Relaxed structures: Fd-3m LiGa(110) on Pnma ZrPtGe(001)

5 cells of LiGa(110) on 5 of ZrPtGe(001), with [1-1-2] along [1-10]; the film is strained by +3.4% and −3.6% in the plane and −0.3% along its normal. The learned potential PET-MAD placed the film on the substrate, for up to three pairs of terminations. DFT then relaxed up to 6 Å on each side of the interface, with the rest of the substrate held and the rest of the film rigid, and the same atoms of each slab alone.

The interface (60 Ga, 30 Ge, 60 Li, 30 Pt and 30 Zr atoms), relaxed in r2SCAN+rVV10:
210
Lattice="3.9774 6.6766 0 -15.9098 6.6766 0 0 0 38.4" pbc="T T F"
Ge -2.985 1.614 7.371
Ge -14.917 8.29 7.371
Ge -10.94 8.29 7.371
Ge -6.962 8.29 7.371
Ge -2.985 8.29 7.371
Zr -4.978 3.359 8.023
Zr -1 3.359 8.023
Zr -12.933 10.036 8.023
Zr -8.955 10.036 8.023
Zr -4.978 10.036 8.023
Zr -12.93 6.937 8.812
Zr -8.952 6.937 8.812
Zr -4.975 6.937 8.812
Zr -0.997 6.937 8.812
Zr 2.98 6.937 8.812
Ge -10.941 5.024 9.105
Ge -6.964 5.024 9.105
Ge -2.986 5.024 9.105
Ge 0.991 5.024 9.105
Ge -10.941 11.701 9.105
Pt -2.983 2.379 9.886
Pt 0.995 2.379 9.886
Pt -10.938 9.056 9.886
Pt -6.96 9.056 9.886
Pt -2.983 9.056 9.886
Pt -8.949 4.326 10.743
Pt -4.972 4.326 10.743
Pt -0.994 4.326 10.743
Pt -12.926 11.002 10.743
Pt -8.949 11.002 10.743
Ge -0.994 1.68 11.212
Ge -12.927 8.357 11.212
Ge -8.949 8.357 11.212
Ge -4.972 8.357 11.212
Ge -0.994 8.357 11.212
Zr -14.917 6.441 11.617
Zr -10.939 6.441 11.617
Zr -6.962 6.441 11.617
Zr -2.984 6.441 11.617
Zr 0.993 6.441 11.617
Zr -6.96 3.157 12.703
Zr -2.983 3.157 12.703
Zr 0.994 3.157 12.703
Zr -10.938 9.834 12.703
Zr -6.96 9.834 12.703
Ge -8.952 5.043 13.162
Ge -4.968 5.047 13.164
Ge -0.995 5.045 13.18
Ge 2.974 5.042 13.186
Ge -8.952 11.72 13.165
Pt -1.014 0.926 13.606
Pt -12.936 7.627 13.606
Pt -8.92 7.633 13.6
Pt -4.959 7.64 13.603
Pt -0.971 7.615 13.605
Pt -10.94 5.748 14.544
Pt -6.957 5.736 14.545
Pt -2.992 5.728 14.568
Pt -10.933 12.37 14.595
Pt 0.974 5.667 14.657
Ge -2.973 1.593 15.038
Ge -14.939 8.238 15.006
Ge -10.925 8.283 14.976
Ge -2.963 8.271 15.023
Ge -6.942 8.352 15.005
Zr -4.966 3.479 15.456
Zr -0.953 3.472 15.491
Zr -12.967 10.13 15.492
Zr -8.991 10.19 15.472
Zr -4.931 10.197 15.471
Zr -8.872 6.939 16.536
Zr -5.039 6.911 16.544
Zr -0.956 6.848 16.618
Zr 2.927 6.763 16.581
Zr -12.932 6.942 16.604
Ge -10.912 4.839 16.832
Ge -2.955 4.922 16.919
Ge -6.923 4.968 16.938
Ge -11.019 11.474 16.971
Ge 1.05 4.819 17.172
Pt 1.049 2.135 17.44
Pt -10.894 8.828 17.426
Pt -3.058 9.07 17.423
Pt -3.037 2.167 17.499
Pt -7.049 8.946 17.483
Pt -4.932 4.24 18.22
Pt -1.03 4.145 18.326
Pt -8.933 11.336 18.304
Pt -8.918 4.64 18.366
Pt -12.864 10.634 18.555
Ga -3.213 6.922 18.659
Li -14.911 6.479 18.78
Ga -10.659 6.58 18.815
Ga -0.89 1.684 19.071
Li -7.063 6.657 19.066
Li 0.814 6.705 19.059
Li -5.092 8.697 19.202
Li -1.125 8.55 19.346
Li -8.94 8.747 19.469
Ga -6.955 3.76 19.691
Ga -6.947 10.54 19.709
Ga -3.057 3.436 19.828
Li -14.195 8.648 19.939
Li 0.804 4.175 20.013
Ga -11.643 8.759 19.974
Ga -1.681 5.811 20.13
Li -4.752 5.564 20.25
Ga 2.96 5.833 20.186
Ga -10.588 11.068 20.183
Li -12.58 6.082 20.361
Li -8.671 5.353 20.933
Li -2.973 7.88 21.451
Li -1.986 1.23 21.687
Li -1.29 3.867 21.867
Li -10.576 6.773 21.959
Li -12.376 10.524 21.989
Ga -4.112 2.687 22.146
Li -15.496 6.798 22.07
Ga -7.892 7.922 22.09
Li -5.109 9.442 22.093
Ga -6.306 4.03 22.163
Ga -0.656 6.694 22.236
Ga -5.676 6.786 22.201
Li -9.986 9.364 22.171
Ga -7.399 10.613 22.21
Ga 0.892 2.7 22.343
Li -3.425 5.317 22.347
Ga 1.491 5.35 22.316
Ga -12.942 7.934 22.275
Ga -9.54 11.92 22.482
Li -7.233 5.908 24.126
Li -1.595 8.611 24.188
Ga -0.57 1.987 24.332
Ga -2.71 3.353 24.331
Li 0.032 4.618 24.329
Ga -9.835 4.654 24.279
Ga -4.268 7.339 24.341
Li 0.724 7.384 24.284
Li -6.519 8.587 24.288
Ga -7.704 3.303 24.371
Li -4.964 4.668 24.36
Li -11.967 6.042 24.375
Ga -2.094 6.018 24.418
Ga 2.874 6.01 24.408
Li -14.291 7.303 24.419
Ga -9.28 7.343 24.352
Ga -11.458 8.632 24.361
Li -13.6 10.044 24.414
Li -8.681 9.989 24.4
Ga -10.936 11.296 24.439
Ga 0.852 2.634 26.545
Ga -4.103 2.664 26.546
Ga -6.308 3.97 26.545
Ga 1.465 5.334 26.546
Ga -0.739 6.64 26.545
Ga -5.694 6.67 26.546
Ga -12.853 8.005 26.546
Ga -7.898 7.976 26.545
Ga -7.285 10.676 26.546
Ga -9.489 11.982 26.545
Li -1.911 1.32 26.553
Li -1.34 3.979 26.554
Li -8.499 5.314 26.554
Li -3.502 5.326 26.553
Li -15.659 6.65 26.554
Li -10.662 6.661 26.553
Li -2.931 7.985 26.554
Li -10.09 9.32 26.554
Li -5.093 9.332 26.553
Li -12.253 10.667 26.553
Li 0.048 4.638 28.699
Li -4.884 4.667 28.693
Li -12.043 6.002 28.693
Li -7.112 5.973 28.699
Li -14.271 7.309 28.699
Li 0.685 7.337 28.693
Li -1.543 8.644 28.699
Li -6.475 8.673 28.693
Li -13.634 10.008 28.693
Li -8.703 9.979 28.699
Ga -0.548 1.973 28.763
Ga -7.708 3.308 28.763
Ga -2.704 3.322 28.761
Ga -9.864 4.657 28.761
Ga -2.14 5.979 28.763
Ga 2.864 5.993 28.761
Ga -9.299 7.314 28.763
Ga -4.295 7.328 28.761
Ga -11.455 8.663 28.761
Ga -10.89 11.32 28.763
Ga -4.177 2.604 30.882
Ga 0.935 2.689 30.872
Ga -6.225 4.025 30.872
Ga 1.392 5.275 30.882
Ga -5.768 6.61 30.882
Ga -0.656 6.695 30.872
Ga -12.927 7.946 30.882
Ga -7.816 8.031 30.872
Ga -7.359 10.616 30.882
Ga -9.406 12.037 30.872
Li -2.022 1.249 31.125
Li -1.223 4.047 31.116
Li -3.613 5.255 31.125
Li -8.382 5.383 31.116
Li -10.773 6.59 31.125
Li -15.542 6.718 31.116
Li -2.814 8.053 31.116
Li -5.204 9.261 31.125
Li -9.973 9.389 31.116
Li -12.364 10.596 31.125

The strained slab of Fd-3m LiGa(110) alone (60 Ga and 60 Li atoms), relaxed in r2SCAN+rVV10:
120
Lattice="3.9774 6.6766 0 -15.9098 6.6766 0 0 0 25.6" pbc="T T F"
Li -15.17 6.821 6.479
Li -5.634 9.163 6.489
Li -4.859 4.672 7.647
Li 0.85 7.474 7.609
Li -1.738 8.521 7.641
Li -0.015 4.646 7.659
Li -7.054 6.332 7.705
Li -13.738 9.649 7.702
Li -12.225 6.153 7.757
Li -8.57 9.833 7.758
Ga -0.511 1.932 7.933
Ga -4.368 7.385 7.938
Ga -2.592 3.371 8.045
Ga -7.658 3.475 7.996
Ga -9.946 4.659 7.976
Ga 2.774 5.83 7.996
Ga -2.289 5.941 8.047
Ga -10.843 11.327 7.969
Ga -9.478 7.19 8.11
Ga -11.313 8.797 8.103
Li -15.464 6.764 9.785
Li -5.294 9.236 9.832
Ga -4.146 2.63 10.048
Ga -0.726 6.675 10.042
Li -1.903 1.276 10.119
Ga -6.285 3.999 10.133
Li -8.488 5.303 10.079
Ga 1.407 5.304 10.137
Ga -12.913 8.002 10.063
Ga -7.868 7.986 10.061
Li -2.969 8.021 10.126
Li -12.293 10.693 10.076
Ga 0.838 2.676 10.158
Li -1.284 4.062 10.174
Li -3.597 5.242 10.174
Ga -5.715 6.632 10.158
Ga -7.334 10.67 10.186
Ga -9.477 11.983 10.188
Li -10.781 6.594 10.252
Li -10.012 9.378 10.252
Ga -0.546 2.004 12.333
Ga -7.729 3.309 12.281
Ga -2.744 3.297 12.302
Ga -9.895 4.64 12.33
Li 0.062 4.646 12.34
Li -4.94 4.655 12.338
Li -7.13 5.959 12.325
Ga -2.134 6.006 12.301
Ga 2.855 5.994 12.278
Li -14.296 7.315 12.265
Ga -9.283 7.347 12.321
Ga -4.332 7.297 12.333
Li 0.64 7.304 12.3
Ga -11.504 8.63 12.324
Li -6.495 8.662 12.273
Li -1.538 8.673 12.304
Li -13.654 10.022 12.323
Ga -10.892 11.337 12.332
Li -12.1 5.975 12.385
Li -8.688 10.002 12.383
Li -1.93 1.318 14.526
Ga 0.834 2.633 14.517
Ga -4.121 2.662 14.518
Ga -6.326 3.968 14.517
Li -1.358 3.977 14.526
Li -8.517 5.313 14.526
Li -3.521 5.324 14.526
Ga 1.447 5.333 14.518
Li -15.677 6.648 14.526
Ga -0.757 6.639 14.517
Li -10.68 6.659 14.526
Ga -5.712 6.668 14.518
Ga -12.872 8.003 14.518
Ga -7.917 7.974 14.517
Li -2.949 7.983 14.526
Li -10.108 9.319 14.526
Li -5.112 9.33 14.526
Li -12.271 10.665 14.526
Ga -7.303 10.674 14.518
Ga -9.508 11.98 14.517
Ga -0.567 1.972 16.735
Ga -7.726 3.307 16.735
Ga -2.723 3.32 16.734
Li 0.029 4.637 16.672
Ga -9.882 4.656 16.734
Li -4.902 4.665 16.665
Li -12.061 6 16.665
Li -7.13 5.972 16.672
Ga -2.158 5.978 16.735
Ga 2.846 5.991 16.734
Li -14.289 7.307 16.672
Ga -9.317 7.313 16.735
Ga -4.313 7.326 16.734
Li 0.667 7.336 16.665
Li -1.562 8.643 16.672
Ga -11.473 8.662 16.734
Li -6.493 8.671 16.665
Li -13.652 10.006 16.665
Li -8.721 9.978 16.672
Ga -10.908 11.319 16.735
Ga 0.917 2.688 18.844
Ga -6.243 4.023 18.844
Ga -0.674 6.694 18.844
Ga -7.834 8.029 18.844
Ga -9.425 12.035 18.844
Ga -4.195 2.603 18.854
Ga 1.374 5.273 18.854
Ga -5.786 6.609 18.854
Ga -12.945 7.944 18.854
Ga -7.377 10.615 18.854
Li -2.041 1.247 19.097
Li -1.241 4.046 19.088
Li -3.631 5.253 19.097
Li -8.401 5.381 19.088
Li -10.791 6.589 19.097
Li -15.56 6.716 19.088
Li -2.832 8.052 19.088
Li -5.223 9.259 19.097
Li -9.992 9.387 19.088
Li -12.382 10.595 19.097

The interface (60 Ga, 30 Ge, 60 Li, 30 Pt and 30 Zr atoms), relaxed in r2SCAN+rVV10:
210
Lattice="3.9774 6.6766 0 -15.9098 6.6766 0 0 0 38.4" pbc="T T F"
Ge -2.988 1.685 7.574
Ge 0.989 1.685 7.574
Pt -10.938 5.768 7.571
Pt -6.961 5.768 7.571
Pt -2.983 5.768 7.571
Pt 0.994 5.768 7.571
Ge -10.943 8.362 7.574
Ge -6.966 8.362 7.574
Ge -2.988 8.362 7.574
Pt -10.938 12.445 7.571
Zr -4.977 3.506 8.233
Zr -0.999 3.507 8.233
Zr -12.932 10.183 8.233
Zr -8.954 10.183 8.233
Zr -4.977 10.183 8.233
Zr -12.931 6.96 9.127
Zr -8.954 6.96 9.127
Zr -4.976 6.96 9.127
Zr -0.999 6.96 9.127
Zr 2.979 6.96 9.127
Ge -10.94 4.923 9.829
Ge -6.962 4.923 9.829
Ge -2.985 4.923 9.829
Ge 0.992 4.923 9.829
Ge -10.94 11.599 9.829
Pt -2.983 2.353 10.158
Pt 0.994 2.353 10.158
Pt -10.938 9.03 10.158
Pt -6.961 9.03 10.158
Pt -2.983 9.03 10.158
Pt -8.949 4.282 11.163
Pt -4.971 4.282 11.163
Pt -0.994 4.282 11.163
Pt -12.926 10.959 11.163
Pt -8.949 10.959 11.163
Ge -0.995 1.703 11.584
Ge -12.927 8.379 11.584
Ge -8.95 8.379 11.584
Ge -4.972 8.379 11.584
Ge -0.995 8.379 11.584
Zr -14.916 6.505 12.066
Zr -10.939 6.505 12.066
Zr -6.962 6.505 12.066
Zr -2.984 6.505 12.066
Zr 0.993 6.505 12.066
Zr -6.963 3.141 13.112
Zr -2.982 3.144 13.133
Zr 1.005 3.151 13.134
Zr -10.933 9.843 13.087
Zr -6.958 9.818 13.108
Ge -8.952 11.738 13.54
Ge -8.945 5.036 13.565
Ge -4.994 5.032 13.58
Ge -0.982 5.044 13.572
Ge 2.99 5.057 13.58
Pt -0.953 1.012 14.022
Pt -8.917 7.617 14.003
Pt -4.965 7.629 14.017
Pt -12.916 7.667 14.019
Pt -0.941 7.671 14.006
Pt -10.951 5.703 14.97
Pt -2.986 5.691 14.953
Pt 1.004 5.765 14.962
Pt -10.926 12.42 14.966
Pt -6.985 5.631 15.073
Ge -6.946 8.236 15.41
Ge -2.952 8.245 15.393
Ge -10.901 8.282 15.353
Ge -2.932 1.647 15.476
Ge -14.869 8.313 15.478
Zr -8.902 10.21 15.833
Zr -4.997 3.513 15.944
Zr -0.964 3.574 15.945
Zr -12.875 10.244 15.946
Zr -4.976 10.169 15.888
Zr -8.986 6.798 16.907
Zr -0.978 6.857 16.901
Zr -12.842 6.801 16.999
Zr -4.979 6.77 16.973
Zr 3.046 6.866 16.987
Ge -10.862 4.771 17.394
Ge -2.943 4.952 17.411
Ge 1.078 4.99 17.384
Ge -10.869 11.646 17.375
Ge -6.933 4.808 17.569
Pt -10.829 9.1 17.667
Pt 0.898 2.474 17.847
Pt -7.318 8.819 17.82
Pt -3.391 8.909 17.76
Pt -3.095 2.421 17.873
Li -8.956 10.774 18.815
Li -0.854 4.603 19.013
Ga -12.745 8.668 19.149
Li -5.554 2.691 19.324
Li -8.439 4.001 19.432
Li -2.736 6.734 19.438
Li -15.023 7.007 19.366
Li -7.528 6.803 19.546
Li -1.061 2.067 19.629
Ga 0.041 7.341 19.555
Ga -4.981 8.111 19.573
Ga -5.379 5.389 19.725
Ga 2.325 6.188 19.726
Li -11.624 10.927 19.691
Ga -3.328 3.876 19.909
Ga -10.504 5.472 19.933
Li -9.928 8.267 19.866
Ga 1.489 3.65 20.019
Ga -12.742 6.414 20.097
Ga -7.1 9.501 20.156
Li 0.666 5.711 21.699
Li -2.679 1.75 21.804
Ga -6.9 4.747 21.848
Li -13.512 8.487 21.818
Ga -3.48 8.71 21.782
Ga -1.907 4.561 21.949
Li -4.012 6.039 21.918
Ga -1.352 7.312 21.884
Li -6.236 7.428 21.908
Li -8.036 11.284 21.927
Ga -0.43 0.547 22.015
Li -4.807 3.301 21.987
Ga -8.987 6.119 21.968
Li -5.568 10.196 22.032
Li -12.929 11.253 22.031
Ga -10.277 12.52 21.998
Ga 0.163 3.121 22.084
Li -11.234 7.332 22.062
Ga -8.507 8.688 22.129
Ga -10.686 9.956 22.102
Li -6.162 2.625 24.13
Ga -3.355 3.978 24.142
Li -8.252 4.085 24.148
Ga -5.514 5.322 24.102
Li -0.561 5.259 24.102
Ga -10.502 5.356 24.112
Li -2.717 6.631 24.139
Ga 2.143 6.581 24.105
Li -14.897 7.959 24.129
Ga -4.88 8.045 24.127
Ga -0.004 7.955 24.143
Ga -12.138 9.286 24.149
Li -1.246 2.536 24.151
Ga 1.595 3.913 24.203
Ga -12.715 6.625 24.181
Li -7.657 6.744 24.157
Li -9.908 8.027 24.233
Ga -7.073 9.347 24.183
Li -9.276 10.681 24.205
Li -11.518 11.965 24.194
Ga -0.375 0.627 26.345
Ga 0.238 3.327 26.345
Ga -1.966 4.633 26.345
Ga -6.921 4.663 26.345
Ga -14.081 5.998 26.345
Ga -9.126 5.968 26.345
Ga -1.353 7.333 26.345
Ga -3.557 8.639 26.345
Ga -8.512 8.669 26.345
Ga -10.716 9.974 26.345
Li -2.567 1.972 26.353
Li -4.729 3.319 26.353
Li -4.158 5.978 26.353
Li 0.839 5.989 26.353
Li -11.317 7.313 26.353
Li -6.32 7.324 26.353
Li -13.48 8.66 26.353
Li -5.749 9.984 26.353
Li -12.908 11.319 26.353
Li -7.911 11.331 26.353
Li -1.179 2.631 28.499
Li -6.111 2.66 28.493
Li -8.339 3.966 28.499
Li -0.542 5.33 28.493
Li -2.771 6.637 28.499
Li -7.702 6.666 28.493
Li -14.861 8.001 28.493
Li -9.93 7.972 28.499
Li -9.293 10.672 28.493
Li -11.521 11.978 28.499
Ga -3.366 3.972 28.562
Ga 1.637 3.986 28.561
Ga -10.526 5.307 28.562
Ga -5.522 5.321 28.561
Ga 2.202 6.643 28.562
Ga -12.682 6.656 28.561
Ga -4.957 7.978 28.562
Ga 0.046 7.991 28.561
Ga -12.117 9.313 28.562
Ga -7.113 9.327 28.561
Ga -0.292 0.682 30.672
Ga 0.165 3.268 30.681
Ga -6.995 4.603 30.681
Ga -1.883 4.688 30.672
Ga -9.043 6.024 30.672
Ga -1.426 7.274 30.681
Ga -8.586 8.609 30.681
Ga -3.474 8.694 30.672
Ga -10.634 10.03 30.672
Ga -10.177 12.615 30.681
Li -2.45 2.04 30.915
Li -4.84 3.248 30.924
Li 0.728 5.919 30.924
Li -4.041 6.046 30.915
Li -6.431 7.254 30.924
Li -11.2 7.381 30.915
Li -13.591 8.589 30.924
Li -5.632 10.052 30.915
Li -8.022 11.26 30.924
Li -12.791 11.387 30.915

The interface (60 Ga, 30 Ge, 60 Li, 30 Pt and 30 Zr atoms), relaxed in r2SCAN+rVV10:
210
Lattice="3.9774 6.6766 0 -15.9098 6.6766 0 0 0 38.4" pbc="T T F"
Pt -0.994 0.665 7.36
Pt -12.926 7.341 7.36
Pt -8.949 7.341 7.36
Pt -4.971 7.341 7.36
Pt -0.994 7.341 7.36
Ge -2.983 1.848 7.966
Ge 0.994 1.848 7.966
Ge -10.938 8.525 7.966
Ge -6.961 8.525 7.966
Ge -2.983 8.525 7.966
Pt -10.937 5.584 8.163
Pt -6.96 5.584 8.163
Pt -2.982 5.584 8.163
Pt 0.995 5.584 8.163
Pt -10.937 12.261 8.163
Zr -4.971 3.595 8.746
Zr -0.993 3.595 8.746
Zr -12.926 10.271 8.746
Zr -8.948 10.271 8.746
Zr -4.971 10.271 8.746
Zr -12.928 6.786 9.899
Zr -8.951 6.786 9.899
Zr -4.974 6.786 9.899
Zr -0.996 6.786 9.899
Zr 2.981 6.786 9.899
Ge -10.938 4.817 10.47
Ge -6.96 4.817 10.47
Ge -2.983 4.817 10.47
Ge 0.995 4.817 10.47
Ge -10.938 11.493 10.47
Pt -2.979 2.219 10.604
Pt 0.998 2.219 10.604
Pt -10.934 8.895 10.604
Pt -6.957 8.895 10.604
Pt -2.979 8.895 10.604
Pt -8.947 4.268 11.801
Pt -4.97 4.268 11.801
Pt -0.992 4.268 11.801
Pt -12.925 10.945 11.801
Pt -8.947 10.945 11.801
Ge -0.993 1.726 12.188
Ge -12.925 8.402 12.188
Ge -8.948 8.402 12.188
Ge -4.97 8.402 12.188
Ge -0.993 8.402 12.188
Zr -14.915 6.487 12.706
Zr -10.938 6.5 12.691
Zr -6.951 6.502 12.677
Zr -2.977 6.486 12.681
Zr 0.993 6.481 12.705
Zr -6.956 3.098 13.712
Zr -10.933 9.807 13.715
Zr -6.954 9.777 13.741
Zr -2.99 3.063 13.762
Zr 0.989 3.06 13.767
Ge -8.95 5.021 14.168
Ge -4.983 5.017 14.158
Ge -0.998 4.966 14.192
Ge -12.928 11.675 14.206
Ge -8.931 11.676 14.225
Pt -1.016 0.931 14.644
Pt -12.943 7.638 14.634
Pt -4.962 7.645 14.621
Pt -1.003 7.603 14.619
Pt -8.887 7.652 14.627
Pt -6.966 5.715 15.54
Pt -2.992 5.66 15.523
Pt 0.972 5.622 15.583
Pt -10.913 5.716 15.578
Pt -10.921 12.345 15.597
Ge -10.897 8.28 16.023
Ge -2.979 8.255 16.107
Ge -3.037 1.52 16.187
Ge -14.938 8.236 16.203
Ge -6.895 8.313 16.176
Zr -5 3.499 16.422
Zr -1.017 3.442 16.525
Zr -12.963 10.173 16.528
Zr -4.912 10.23 16.477
Zr -8.926 10.186 16.611
Zr -1.09 6.673 17.489
Zr 2.919 6.716 17.523
Zr -12.911 6.816 17.487
Zr -4.899 6.803 17.48
Zr -8.884 6.87 17.527
Ge -3.041 4.681 17.889
Ge -10.881 4.874 17.933
Ge -6.839 4.963 17.934
Ge 0.958 4.811 18.047
Ge -10.93 11.527 18.033
Li -2.939 9.167 18.393
Ga -11.135 8.983 18.478
Li -3.213 2.215 18.744
Li 1.043 2.249 18.685
Li -6.747 9.058 18.684
Ga -8.738 4.277 19.403
Li -5.075 4.218 19.715
Li -12.978 10.984 19.726
Ga -9.011 8.624 19.832
Li -8.637 11.451 19.805
Ga -14.763 6.651 19.881
Ga -1.12 1.307 19.999
Ga -0.562 3.923 20.044
Li 0.625 6.441 20.044
Li -6.977 6.635 19.967
Ga -4.593 8.313 19.961
Ga -10.195 6.296 20.092
Ga -1.817 7.869 20.099
Ga -2.652 5.466 20.193
Li -12.508 7.961 20.298
Li -10.578 10.642 21.231
Li -6.93 3.179 21.638
Li -2.054 3.146 21.946
Li -9.334 4.176 21.91
Li 0.437 2.008 21.952
Ga 1.007 4.58 22.111
Ga -8.043 9.686 22.081
Li -12.273 12.533 22.089
Ga -11.444 5.68 22.203
Li -1.178 5.938 22.182
Li -8.535 6.956 22.172
Li -3.538 7.16 22.163
Li -10.724 8.279 22.189
Ga -5.908 8.254 22.157
Ga -0.674 8.589 22.217
Ga -12.893 9.747 22.202
Ga -4.171 4.54 22.252
Ga -6.366 5.695 22.285
Ga -13.648 6.874 22.284
Ga 1.504 7.254 22.276
Li -8.91 11.61 24.193
Ga -1.121 1.143 24.348
Li -3.311 2.512 24.329
Li -5.614 3.745 24.288
Ga -0.552 3.832 24.284
Ga -7.808 5.02 24.306
Ga -2.711 5.147 24.335
Li 2.253 5.117 24.35
Ga -9.964 6.365 24.349
Li -12.174 7.703 24.326
Ga -2.154 7.807 24.346
Ga -9.354 9.028 24.333
Li -14.325 9.095 24.344
Ga -4.363 9.082 24.288
Ga -11.518 10.373 24.316
Li -6.594 10.37 24.263
Ga -14.953 6.396 24.418
Li -4.922 6.429 24.352
Li 0.053 6.49 24.382
Li -7.161 7.65 24.377
Li 0.193 1.743 26.529
Li -6.966 3.078 26.529
Li -1.97 3.089 26.528
Li -9.129 4.425 26.528
Ga -4.161 4.433 26.521
Ga 0.794 4.404 26.52
Ga -6.366 5.739 26.52
Li -1.398 5.749 26.529
Ga -11.321 5.769 26.521
Ga -13.525 7.075 26.52
Li -8.557 7.084 26.529
Li -3.56 7.095 26.528
Ga 1.407 7.104 26.521
Li -10.72 8.431 26.528
Ga -5.752 8.439 26.521
Ga -0.797 8.41 26.52
Ga -7.957 9.745 26.52
Ga -12.912 9.775 26.521
Li -10.148 11.09 26.529
Li -12.311 12.437 26.528
Ga -1.171 1.086 28.736
Li -3.351 2.43 28.668
Li -5.579 3.737 28.674
Ga -0.607 3.743 28.738
Ga -7.766 5.078 28.738
Ga -2.762 5.092 28.736
Li 2.218 5.101 28.668
Ga -14.925 6.413 28.738
Ga -9.922 6.427 28.736
Li -4.942 6.436 28.668
Li -0.011 6.408 28.674
Li -7.17 7.743 28.674
Ga -2.198 7.749 28.738
Li -12.101 7.772 28.668
Li -14.329 9.079 28.674
Ga -9.357 9.084 28.738
Ga -4.353 9.098 28.736
Ga -11.513 10.433 28.736
Li -6.533 10.442 28.668
Li -8.761 11.749 28.674
Ga 0.877 4.459 30.847
Ga -6.283 5.794 30.847
Ga -13.442 7.13 30.847
Ga -0.714 8.465 30.847
Ga -7.874 9.8 30.847
Ga -4.235 4.374 30.857
Ga -11.394 5.709 30.857
Ga 1.334 7.045 30.857
Ga -5.826 8.38 30.857
Ga -12.985 9.715 30.857
Li 0.31 1.811 31.091
Li -2.08 3.019 31.099
Li -6.85 3.146 31.091
Li -9.24 4.354 31.099
Li -1.281 5.817 31.091
Li -3.671 7.025 31.099
Li -8.441 7.152 31.091
Li -10.831 8.36 31.099
Li -10.032 11.158 31.091
Li -12.422 12.366 31.099
